Relaxed structures from a DFT study of an O vacancy near the interface of amorphous Al2O3 on β-Ga2O3(-201)

They can include metastable forms and reference structures, such as a clean host or a free molecule. Learned potentials proposed many of the starting structures, and made any amorphous part.

A periodic cell (Al48Ga60O161), relaxed in r2SCAN:
269
Lattice="10.5862 0 0 0.3246 10.5813 0 0 0 25.3893" pbc="T T T"
Al 0.454 9.955 0.015
Ga 5.873 8.638 0.051
Ga 9.903 2.29 0.323
Ga 7.803 0.119 0.39
Ga 3.55 6.307 0.468
Ga 1.916 4.257 0.593
O 5.345 6.834 0.728
O 7.543 9.049 1.007
O 1.023 2.691 1.095
O 0.394 5.497 1.117
O 8.378 6.11 1.136
O 4.747 9.931 1.104
O 9.584 0.467 1.167
O 6.173 3.985 1.172
O 6.639 1.397 1.289
O 3.895 1.91 1.254
O 2.579 7.624 1.302
O 10.457 8.483 1.305
O 1.843 10.403 1.311
O 8.799 3.364 1.408
Ga 6.433 5.844 1.965
Ga 8.641 8.004 2.147
Ga 3.195 9.23 2.142
Ga 2.045 1.555 2.229
Ga 4.382 3.613 2.215
Ga 0.981 7.16 2.247
Ga 5.075 0.711 2.407
Ga 7.285 2.846 2.485
Ga 9.373 4.926 2.466
Ga 10.803 10.079 2.614
O 4.841 5.285 3.04
O 7.07 7.312 3.113
O 2.748 3.175 3.189
O 3.307 0.359 3.291
O 9.854 6.695 3.264
O 5.51 2.477 3.373
O 7.642 4.602 3.352
O 2.039 5.994 3.432
O 4.265 8.148 3.411
O 1.46 8.806 3.402
O 9.223 9.408 3.443
O 0.61 1.036 3.489
O 6.44 10.206 3.532
O 8.318 1.724 3.615
O 10.499 3.894 3.577
Ga 3.739 6.473 3.97
Ga 5.966 8.483 4.016
Ga 1.628 4.329 4.087
Ga 7.78 0.059 4.169
Ga 10 2.227 4.16
Ga 3.183 0.497 5.149
Ga 9.741 6.865 5.133
Ga 5.385 2.607 5.242
Ga 7.558 4.744 5.202
Ga 1.366 8.937 5.242
O 4.885 0.92 5.729
O 9.258 5.186 5.731
O 0.841 7.257 5.739
O 3.057 9.407 5.743
O 7.082 3.058 5.762
O 4.22 3.819 5.939
O 1.485 4.466 5.945
O 6.397 5.937 5.931
O 3.655 6.578 5.866
O 8.593 8.038 5.947
O 5.85 8.675 5.898
O 7.678 0.235 6.006
O 2.057 1.697 5.962
O 9.868 2.368 6.006
O 10.78 10.149 5.981
Ga 4.847 5.36 6.95
Ga 4.091 8.332 6.941
Ga 0.5 1.114 6.991
Ga 8.107 2.005 7.027
Ga 2.674 3.231 6.982
Ga 10.283 4.123 6.994
Ga 1.889 6.215 6.962
Ga 7.043 7.463 6.96
Ga 9.225 9.567 6.994
Ga 6.251 10.455 6.985
O 9.314 0.757 8.011
O 6.54 1.425 8.007
O 0.918 2.882 7.998
O 8.731 3.551 8.024
O 3.103 5.006 7.987
O 0.343 5.641 8.009
O 5.272 7.101 7.974
O 2.522 7.76 7.956
O 7.453 9.207 7.994
O 4.71 9.865 7.984
O 1.542 0.043 8.213
O 3.724 2.17 8.204
O 5.892 4.299 8.207
O 8.08 6.402 8.21
O 10.268 8.502 8.217
Ga 3.238 0.486 8.765
Ga 5.402 2.627 8.798
Ga 7.574 4.742 8.809
Ga 9.771 6.83 8.797
Ga 1.379 8.942 8.775
Ga 5.17 7.247 9.844
Ga 9.195 0.904 9.868
Ga 0.788 3.039 9.858
Ga 2.98 5.147 9.859
Ga 7.346 9.357 9.859
O 0.309 1.349 10.405
O 2.493 3.462 10.4
O 4.674 5.579 10.429
O 6.862 7.675 10.418
O 9.039 9.799 10.412
O 3.121 0.633 10.623
O 8.035 2.112 10.626
O 10.214 4.238 10.624
O 4.003 8.438 10.607
O 1.254 9.085 10.631
O 6.184 10.572 10.602
O 5.294 2.769 10.655
O 7.47 4.889 10.672
O 1.825 6.339 10.653
O 9.665 6.985 10.659
Ga 1.354 0.277 11.628
Ga 6.481 1.526 11.646
Ga 4.642 9.981 11.622
Ga 3.533 2.409 11.663
Ga 8.667 3.655 11.657
Ga 5.699 4.529 11.71
Ga 0.259 5.763 11.682
Ga 7.89 6.629 11.711
Ga 2.455 7.871 11.659
Ga 10.085 8.733 11.666
O 1.986 1.809 12.636
O 10.706 10.286 12.627
O 4.735 1.173 12.709
O 6.933 3.299 12.734
O 4.128 3.957 12.665
O 6.323 6.068 12.704
O 8.527 8.174 12.662
O 2.877 9.61 12.663
O 7.523 0.447 12.83
O 9.716 2.581 12.827
O 1.301 4.68 12.845
O 9.12 5.416 12.769
O 0.687 7.536 12.779
O 5.685 8.911 12.824
O 3.464 6.846 12.94
Ga 9.22 0.903 13.35
Ga 0.823 3.003 13.391
Ga 7.367 9.354 13.414
Ga 2.967 5.153 13.456
Ga 5.16 7.274 13.466
Al 2.797 9.744 14.434
Al 4.674 1.22 14.515
Al 6.893 3.391 14.534
Al 9.145 5.504 14.595
Al 0.568 7.652 14.597
O 4.457 10.161 14.929
O 6.303 1.769 14.992
O 1.301 0.261 15.138
O 8.551 3.883 15.073
O 0.196 5.983 15.11
O 9.088 0.995 15.183
O 0.743 2.932 15.219
O 5.674 4.542 15.207
O 2.17 8.247 15.155
O 3.532 2.321 15.35
O 2.887 5.061 15.263
O 8.019 6.688 15.31
O 5.339 7.383 15.31
O 7.269 9.502 15.251
O 9.993 8.768 15.391
Al 6.441 6.083 15.921
Al 1.861 1.729 16.008
Al 7.311 0.686 16.111
Al 4.069 3.908 16.098
Al 9.648 2.748 16.216
Al 5.567 9.066 16.161
Al 10.502 10.368 16.174
Al 1.366 5.171 16.446
Al 8.468 8.308 16.424
O 5.649 0.145 17.049
Al 2.346 8.326 16.963
O 0.114 1.391 17.121
O 7.979 2.269 17.067
O 10.486 4.192 17.188
O 3.954 9.068 17.245
O 8.733 10.216 17.227
O 1.512 6.798 17.342
O 6.757 8.094 17.331
O 2.654 4.183 17.426
O 6.938 5.261 17.394
O 2.609 1.05 17.542
O 1.044 9.475 17.452
O 5.099 3.525 17.664
O 9.32 7.207 17.7
Al 4.1 0.159 17.91
Al 6.982 3.419 18.093
Al 1.081 0.446 18.289
Al 8.218 5.959 18.363
Al 3.815 4.127 18.723
Al 0.337 7.443 18.691
Al 7.811 0.561 18.813
Al 10.228 4.125 18.924
O 8.474 4.271 18.987
Al 6.639 8.292 19.107
O 6.635 1.93 19.171
O 10.714 5.768 19.562
O 2.112 7.931 19.614
O 4.379 0.466 19.655
O 4.176 5.578 19.651
O 7.494 6.828 19.718
O 4.927 8.36 19.679
O 7.566 9.651 19.691
O 9.165 0.711 19.878
O 0.476 2.895 19.865
O 10.314 8.608 19.924
O 1.184 0.201 19.961
O 3.49 2.956 20.004
Al 3.618 7.197 20.097
Al 5.22 2.083 20.277
Al 1.948 3.092 20.832
Al 4.437 9.729 20.781
Al 10.539 1.298 20.905
Al 1.248 9.127 20.854
Al 9.068 9.625 20.865
O 5.818 3.74 20.964
Al 5.033 5.323 21.334
Al 0.335 5.851 21.313
Al 7.992 6.518 21.394
O 1.663 4.679 21.686
O 9.249 5.261 21.845
O 4.098 6.892 21.782
O 2.941 9.465 21.764
O 8.663 8.049 21.93
O 10.616 10.265 21.923
O 5.398 1.497 21.979
O 1.577 1.864 21.983
O 0.922 7.357 22.001
O 5.628 9.33 22.005
O 6.412 6.258 22.063
O 9.5 2.231 22.234
O 7.837 0.005 22.297
Al 6.179 0.086 22.728
Al 5.609 3.159 22.757
O 4.292 4.428 22.759
Al 5.489 7.682 22.803
Al 8.895 3.754 22.89
Al 9.264 0.666 23.208
Al 2.653 4.782 23.18
O 7.198 3.718 23.487
Al 3.12 9.463 23.559
Al 1.749 1.774 23.708
Al 1.023 7.399 23.737
Al 8.644 8.271 23.686
O 6.937 7.944 23.989
O 3.056 0.584 24.119
O 4.362 8.329 24.126
O 2.122 3.445 24.215
O 2.245 6.176 24.195
O 9.907 7.037 24.248
O 1.539 8.991 24.262
O 0.238 1.061 24.366
O 5.273 2.455 24.416
O 9.747 4.123 24.419
O 9.412 9.732 24.394
O 6.219 10.529 24.489
O 8.249 1.671 24.682
Al 4.51 0.996 25.127
Al 6.841 2.886 25.13
Al 9.629 5.643 25.297

A periodic cell (Al48Ga60O161), relaxed in r2SCAN:
269
Lattice="10.5862 0 0 0.3246 10.5813 0 0 0 25.3893" pbc="T T T"
Ga 3.667 6.931 0.03
Al 0.475 9.956 0.034
Ga 6.009 8.725 0.116
Ga 9.919 2.318 0.33
Ga 7.87 0.17 0.451
Ga 2.029 4.191 0.688
O 5.408 6.925 0.687
O 7.63 9.087 1.022
O 1.011 2.665 1.12
O 6.181 4.029 1.133
O 0.453 5.5 1.107
O 8.415 6.125 1.137
O 4.766 9.911 1.111
O 9.616 0.476 1.184
O 6.642 1.428 1.26
O 3.869 1.857 1.252
O 2.612 7.66 1.301
O 10.486 8.474 1.311
O 1.849 10.397 1.325
O 8.787 3.375 1.405
Ga 6.397 5.848 1.964
Ga 4.198 3.736 2.064
Ga 1.014 7.119 2.225
Ga 8.677 7.979 2.166
Ga 3.201 9.253 2.2
Ga 2.028 1.545 2.266
Ga 5.053 0.77 2.423
Ga 7.232 2.891 2.482
Ga 9.36 4.925 2.477
Ga 10.816 10.056 2.632
O 4.851 5.294 3.04
O 7.063 7.331 3.084
O 3.299 0.338 3.307
O 5.474 2.517 3.322
O 2.739 3.093 3.299
O 9.862 6.691 3.27
O 7.633 4.624 3.353
O 2.045 5.974 3.432
O 4.267 8.152 3.426
O 1.476 8.784 3.409
O 9.225 9.409 3.449
O 0.592 1.013 3.518
O 6.436 10.225 3.506
O 8.294 1.74 3.591
O 10.486 3.894 3.579
Ga 3.745 6.467 3.958
Ga 5.97 8.501 4.008
Ga 9.978 2.225 4.15
Ga 1.623 4.307 4.097
Ga 7.774 0.074 4.154
Ga 9.741 6.861 5.139
Ga 3.173 0.509 5.162
Ga 5.352 2.635 5.18
Ga 7.546 4.747 5.205
Ga 1.366 8.933 5.249
O 4.879 0.944 5.712
O 7.053 3.063 5.747
O 9.247 5.187 5.734
O 0.836 7.256 5.747
O 3.051 9.415 5.753
O 4.207 3.829 5.944
O 6.391 5.947 5.932
O 3.649 6.585 5.865
O 8.59 8.038 5.945
O 5.85 8.689 5.891
O 7.672 0.24 5.994
O 2.044 1.695 5.983
O 9.851 2.368 6
O 1.469 4.469 5.955
O 10.777 10.142 5.987
Ga 4.84 5.366 6.944
Ga 4.085 8.335 6.937
Ga 0.485 1.115 6.993
Ga 8.09 2.012 7.009
Ga 2.665 3.235 6.983
Ga 10.274 4.125 6.994
Ga 1.883 6.215 6.966
Ga 7.038 7.472 6.957
Ga 9.217 9.57 6.989
Ga 6.242 10.469 6.968
O 9.303 0.761 8.006
O 6.534 1.428 8.005
O 0.902 2.885 8.002
O 8.715 3.554 8.016
O 3.096 5.01 7.991
O 0.334 5.643 8.015
O 5.267 7.111 7.972
O 2.517 7.763 7.96
O 7.446 9.215 7.988
O 4.704 9.875 7.975
O 1.529 0.048 8.223
O 3.713 2.176 8.211
O 5.881 4.308 8.21
O 8.07 6.41 8.213
O 10.257 8.508 8.222
Ga 3.229 0.49 8.761
Ga 5.395 2.633 8.788
Ga 7.565 4.748 8.805
Ga 9.763 6.834 8.796
Ga 1.371 8.944 8.774
Ga 5.166 7.25 9.84
Ga 9.189 0.907 9.861
Ga 0.781 3.04 9.858
Ga 2.974 5.149 9.859
Ga 7.341 9.36 9.851
O 0.299 1.353 10.411
O 2.484 3.465 10.406
O 4.667 5.584 10.434
O 6.856 7.681 10.421
O 9.032 9.804 10.416
O 3.116 0.634 10.622
O 8.032 2.113 10.627
O 10.208 4.239 10.628
O 3.999 8.439 10.609
O 1.249 9.086 10.633
O 6.18 10.572 10.603
O 5.29 2.771 10.652
O 7.465 4.892 10.672
O 1.821 6.339 10.658
O 9.659 6.987 10.661
Ga 1.349 0.278 11.626
Ga 6.477 1.527 11.64
Ga 4.638 9.982 11.619
Ga 3.529 2.41 11.659
Ga 8.661 3.656 11.655
Ga 5.695 4.53 11.707
Ga 0.254 5.765 11.682
Ga 7.885 6.632 11.709
Ga 2.451 7.872 11.659
Ga 10.08 8.735 11.664
O 1.983 1.808 12.638
O 10.703 10.285 12.631
O 4.732 1.175 12.708
O 6.929 3.301 12.734
O 4.125 3.956 12.666
O 6.32 6.068 12.707
O 8.523 8.175 12.666
O 2.874 9.612 12.663
O 7.516 0.451 12.833
O 9.709 2.584 12.832
O 9.117 5.418 12.771
O 0.683 7.538 12.781
O 5.678 8.915 12.83
O 1.295 4.683 12.85
O 3.459 6.849 12.945
Ga 9.215 0.904 13.347
Ga 0.819 3.004 13.387
Ga 7.363 9.356 13.411
Ga 2.964 5.153 13.454
Ga 5.157 7.275 13.465
Al 2.796 9.745 14.432
Al 4.673 1.222 14.511
Al 6.891 3.39 14.531
Al 9.145 5.504 14.594
Al 0.568 7.652 14.595
O 4.455 10.164 14.935
O 6.301 1.77 14.995
O 1.3 0.26 15.141
O 8.549 3.884 15.076
O 0.195 5.985 15.114
O 9.087 0.993 15.184
O 0.741 2.931 15.217
O 5.672 4.54 15.21
O 2.17 8.248 15.156
O 2.885 5.06 15.264
O 8.021 6.687 15.315
O 5.339 7.383 15.312
O 7.27 9.5 15.252
O 3.532 2.322 15.351
O 9.994 8.767 15.396
Al 6.44 6.08 15.919
Al 1.862 1.731 16.002
Al 7.313 0.685 16.11
Al 4.069 3.909 16.099
Al 9.648 2.748 16.213
Al 5.57 9.066 16.16
Al 10.504 10.368 16.171
Al 1.367 5.171 16.444
Al 8.469 8.304 16.421
Al 2.348 8.327 16.962
O 5.654 0.143 17.054
O 0.112 1.392 17.121
O 7.981 2.268 17.068
O 10.489 4.19 17.188
O 8.732 10.215 17.233
O 1.515 6.798 17.345
O 6.761 8.092 17.334
O 3.957 9.066 17.253
O 2.657 4.188 17.431
O 6.934 5.259 17.395
O 2.612 1.055 17.54
O 1.047 9.476 17.453
O 5.099 3.523 17.669
O 9.323 7.202 17.703
Al 4.102 0.162 17.904
Al 6.983 3.416 18.09
Al 1.085 0.449 18.282
Al 8.217 5.955 18.359
Al 3.816 4.128 18.727
Al 0.339 7.433 18.69
Al 7.811 0.556 18.815
Al 10.231 4.121 18.923
O 8.477 4.27 18.986
Al 6.647 8.287 19.106
O 6.639 1.929 19.173
O 10.728 5.759 19.566
O 2.12 7.931 19.619
O 4.381 0.468 19.652
O 4.178 5.576 19.664
O 7.5 6.822 19.721
O 4.94 8.358 19.693
O 7.563 9.648 19.705
O 9.159 0.705 19.889
O 0.477 2.899 19.877
O 10.315 8.6 19.923
O 1.18 0.207 19.954
O 3.493 2.956 20.011
Al 3.626 7.197 20.104
Al 5.226 2.084 20.278
Al 1.952 3.086 20.842
Al 1.247 9.136 20.83
Al 4.44 9.734 20.773
Al 10.536 1.297 20.91
Al 9.071 9.621 20.871
O 5.82 3.737 20.972
Al 5.044 5.319 21.342
Al 0.347 5.826 21.316
Al 8.013 6.504 21.392
O 1.679 4.669 21.714
O 2.934 9.465 21.74
O 9.26 5.244 21.846
O 4.123 6.898 21.79
O 8.672 8.037 21.935
O 10.622 10.254 21.92
O 5.408 1.491 21.976
O 1.582 1.854 21.988
O 0.936 7.327 22.006
O 6.433 6.253 22.072
O 5.582 9.34 22.051
O 9.504 2.217 22.239
O 8.163 10.563 22.319
Al 6.179 0.089 22.744
Al 5.618 3.151 22.766
O 4.312 4.439 22.781
Al 5.524 7.677 22.79
Al 8.902 3.74 22.901
Al 9.275 0.655 23.225
Al 2.669 4.753 23.213
O 7.205 3.706 23.489
Al 3.092 9.491 23.515
Al 1.748 1.777 23.717
Al 1.008 7.391 23.732
Al 8.658 8.279 23.689
O 6.934 7.983 23.986
O 3.058 0.573 24.104
O 4.276 8.257 24.131
O 2.124 3.435 24.232
O 2.31 6.199 24.215
O 9.913 7.02 24.246
O 1.555 8.97 24.265
O 0.252 1.048 24.369
O 5.278 2.434 24.414
O 9.764 4.112 24.421
O 9.447 9.722 24.399
O 6.184 10.505 24.492
O 8.269 1.666 24.679
Al 4.5 0.985 25.142
Al 6.839 2.888 25.148
Al 9.667 5.627 25.317

A periodic cell (Al48Ga60O161, charge +1, net moment 1 μB), relaxed in r2SCAN:
269
Lattice="10.5862 0 0 0.3246 10.5813 0 0 0 25.3893" pbc="T T T"
Al 0.45 9.896 0.029
Ga 6.003 8.721 0.144
Ga 3.778 6.755 0.201
Ga 7.785 0.138 0.394
Ga 9.819 2.127 0.464
O 5.498 7.044 0.871
O 0.896 2.765 1.005
O 0.233 5.589 1.08
O 7.602 9.094 1.083
O 4.758 9.986 1.1
O 9.554 0.424 1.214
O 3.872 1.953 1.236
O 6.112 4.023 1.209
O 8.261 6.156 1.187
O 6.64 1.438 1.296
O 8.693 3.405 1.304
O 2.615 7.704 1.278
O 10.479 8.498 1.314
O 1.837 10.457 1.295
Ga 2.046 1.666 2.147
Ga 6.427 5.905 2.061
Ga 4.411 3.633 2.247
Ga 1.016 7.201 2.22
Ga 3.194 9.301 2.183
Ga 8.658 8.055 2.257
Ga 5.067 0.746 2.434
Ga 7.262 2.884 2.52
Ga 9.343 4.973 2.456
Ga 10.848 10.12 2.651
O 4.818 5.329 3.039
O 2.725 3.26 3.092
O 7.105 7.354 3.227
O 3.307 0.412 3.284
O 9.85 6.734 3.26
O 0.627 1.131 3.427
O 5.502 2.492 3.398
O 7.632 4.628 3.361
O 2.033 6.042 3.38
O 4.274 8.202 3.422
O 1.494 8.853 3.408
O 10.48 3.927 3.52
O 9.27 9.456 3.488
O 6.46 10.241 3.529
O 8.342 1.758 3.588
Ga 1.609 4.383 4.039
Ga 3.723 6.528 3.96
Ga 5.966 8.532 4.061
Ga 7.793 0.103 4.183
Ga 10.012 2.273 4.174
Ga 3.181 0.523 5.15
Ga 9.734 6.893 5.141
Ga 7.556 4.771 5.227
Ga 5.389 2.619 5.282
Ga 1.373 8.959 5.262
O 4.887 0.928 5.728
O 7.096 3.07 5.748
O 9.267 5.203 5.711
O 0.845 7.274 5.714
O 3.066 9.431 5.743
O 2.05 1.724 5.944
O 4.217 3.844 5.926
O 1.482 4.488 5.904
O 6.391 5.964 5.934
O 3.647 6.604 5.853
O 5.846 8.709 5.926
O 7.681 0.265 6.012
O 9.871 2.394 6.004
O 8.591 8.065 5.954
O 10.782 10.182 5.968
Ga 4.84 5.385 6.948
Ga 0.503 1.138 6.996
Ga 8.107 2.025 7.041
Ga 2.667 3.257 6.967
Ga 10.282 4.147 6.993
Ga 1.888 6.236 6.95
Ga 7.043 7.487 6.975
Ga 4.088 8.36 6.959
Ga 9.228 9.592 7
Ga 6.248 10.474 7.006
O 2.514 7.782 7.944
O 9.317 0.777 8.011
O 6.532 1.453 8.003
O 0.919 2.907 7.988
O 8.728 3.577 8.014
O 3.095 5.023 7.973
O 0.342 5.666 7.989
O 5.265 7.117 7.975
O 7.456 9.229 8.001
O 4.706 9.887 7.998
O 1.543 0.06 8.205
O 3.721 2.189 8.188
O 5.891 4.314 8.194
O 8.084 6.415 8.203
O 10.274 8.518 8.206
Ga 3.233 0.512 8.77
Ga 5.391 2.651 8.802
Ga 7.568 4.76 8.812
Ga 9.773 6.849 8.796
Ga 1.379 8.961 8.78
Ga 9.197 0.908 9.875
Ga 0.789 3.045 9.857
Ga 2.976 5.151 9.854
Ga 5.168 7.251 9.85
Ga 7.347 9.361 9.87
O 0.314 1.354 10.398
O 2.495 3.464 10.392
O 4.672 5.578 10.421
O 6.864 7.675 10.415
O 9.044 9.801 10.41
O 3.119 0.642 10.624
O 8.033 2.115 10.622
O 10.21 4.242 10.616
O 1.821 6.343 10.644
O 4 8.442 10.606
O 1.254 9.092 10.631
O 6.183 10.576 10.603
O 5.29 2.773 10.655
O 7.466 4.892 10.671
O 9.664 6.989 10.656
Ga 1.353 0.28 11.631
Ga 6.479 1.529 11.646
Ga 4.639 9.984 11.621
Ga 3.529 2.412 11.665
Ga 8.665 3.657 11.654
Ga 5.694 4.53 11.711
Ga 0.257 5.764 11.678
Ga 7.887 6.629 11.714
Ga 2.453 7.871 11.656
Ga 10.084 8.734 11.668
O 1.984 1.81 12.637
O 10.705 10.287 12.626
O 4.732 1.171 12.709
O 6.928 3.295 12.729
O 4.124 3.957 12.664
O 6.319 6.067 12.702
O 8.524 8.174 12.66
O 2.877 9.61 12.661
O 7.52 0.446 12.829
O 9.713 2.58 12.824
O 1.298 4.679 12.84
O 9.116 5.411 12.766
O 0.686 7.533 12.775
O 5.68 8.911 12.823
O 3.46 6.843 12.936
Ga 9.217 0.902 13.346
Ga 0.819 3.003 13.389
Ga 7.363 9.352 13.41
Ga 2.963 5.151 13.455
Ga 5.154 7.273 13.462
Al 2.797 9.731 14.431
Al 4.671 1.208 14.514
Al 6.885 3.378 14.527
Al 9.139 5.488 14.593
Al 0.567 7.637 14.592
O 4.454 10.15 14.94
O 6.3 1.756 14.996
O 1.3 0.242 15.143
O 8.542 3.865 15.075
O 0.191 5.968 15.107
O 2.173 8.23 15.147
O 9.087 0.983 15.183
O 0.74 2.913 15.216
O 5.664 4.527 15.198
O 2.879 5.045 15.263
O 8.013 6.675 15.305
O 5.331 7.373 15.308
O 7.265 9.49 15.251
O 3.529 2.307 15.351
O 9.99 8.752 15.386
Al 6.432 6.067 15.908
Al 1.862 1.713 16.003
Al 7.312 0.666 16.104
Al 4.066 3.895 16.09
Al 9.644 2.722 16.205
Al 5.564 9.053 16.162
Al 10.504 10.348 16.164
Al 1.36 5.151 16.438
Al 8.462 8.291 16.413
Al 2.354 8.303 16.951
O 5.655 0.128 17.067
O 0.113 1.366 17.121
O 7.978 2.235 17.081
O 10.478 4.168 17.175
O 8.731 10.193 17.228
O 1.513 6.779 17.335
O 6.748 8.076 17.33
O 3.958 9.048 17.266
O 2.65 4.17 17.433
O 6.933 5.237 17.378
O 1.046 9.443 17.445
O 2.614 1.036 17.547
O 5.097 3.511 17.656
O 9.312 7.185 17.689
Al 4.104 0.146 17.921
Al 6.974 3.402 18.079
Al 1.088 0.414 18.27
Al 8.21 5.936 18.343
Al 3.82 4.111 18.717
Al 0.327 7.418 18.662
Al 7.786 0.551 18.794
Al 10.216 4.092 18.903
O 8.464 4.25 18.98
Al 6.625 8.267 19.101
O 6.619 1.923 19.175
O 10.709 5.736 19.535
O 2.107 7.89 19.627
O 4.371 0.441 19.681
O 4.194 5.549 19.671
O 7.474 6.794 19.702
O 4.927 8.325 19.735
O 7.534 9.639 19.693
O 1.155 0.16 19.943
O 9.116 0.69 19.906
O 0.457 2.856 19.852
O 10.3 8.584 19.898
O 3.516 2.936 20.01
Al 3.609 7.159 20.116
Al 5.23 2.068 20.298
Al 1.948 3.034 20.793
Al 1.226 9.088 20.831
Al 9.052 9.598 20.825
Al 4.395 9.706 20.794
Al 10.525 1.262 20.887
O 5.856 3.723 21.009
Al 5.045 5.292 21.342
Al 0.351 5.803 21.273
Al 7.988 6.487 21.367
O 1.688 4.631 21.63
O 9.256 5.239 21.828
O 4.063 6.84 21.822
O 2.893 9.417 21.768
O 1.568 1.794 21.937
O 8.625 8.037 21.869
O 10.59 10.233 21.918
O 5.428 1.492 22.004
O 0.892 7.315 21.981
O 6.411 6.255 22.073
O 5.506 9.331 22.112
O 9.505 2.219 22.27
O 8.142 10.488 22.372
Al 6.149 0.069 22.757
Al 5.661 3.156 22.794
O 4.321 4.414 22.79
Al 5.468 7.64 22.822
Al 8.93 3.764 22.898
Al 2.665 4.734 23.131
Al 9.28 0.641 23.221
O 7.258 3.758 23.564
Al 8.562 8.403 23.586
Al 3.074 9.381 23.551
Al 1.752 1.653 23.654
Al 0.863 7.344 23.708
O 6.888 7.997 23.987
O 3.078 0.498 24.102
O 2.136 3.335 24.114
O 1.808 5.891 24.207
O 9.739 7.127 24.208
O 4.24 8.146 24.192
O 1.502 8.889 24.263
O 0.252 0.983 24.368
O 5.329 2.431 24.434
O 9.866 4.305 24.396
O 9.397 9.748 24.426
O 6.238 10.515 24.533
O 8.278 1.675 24.697
Al 4.504 0.994 25.15
Al 6.865 2.916 25.21
Ga 1.062 4.291 25.321
Al 9.414 5.813 25.297
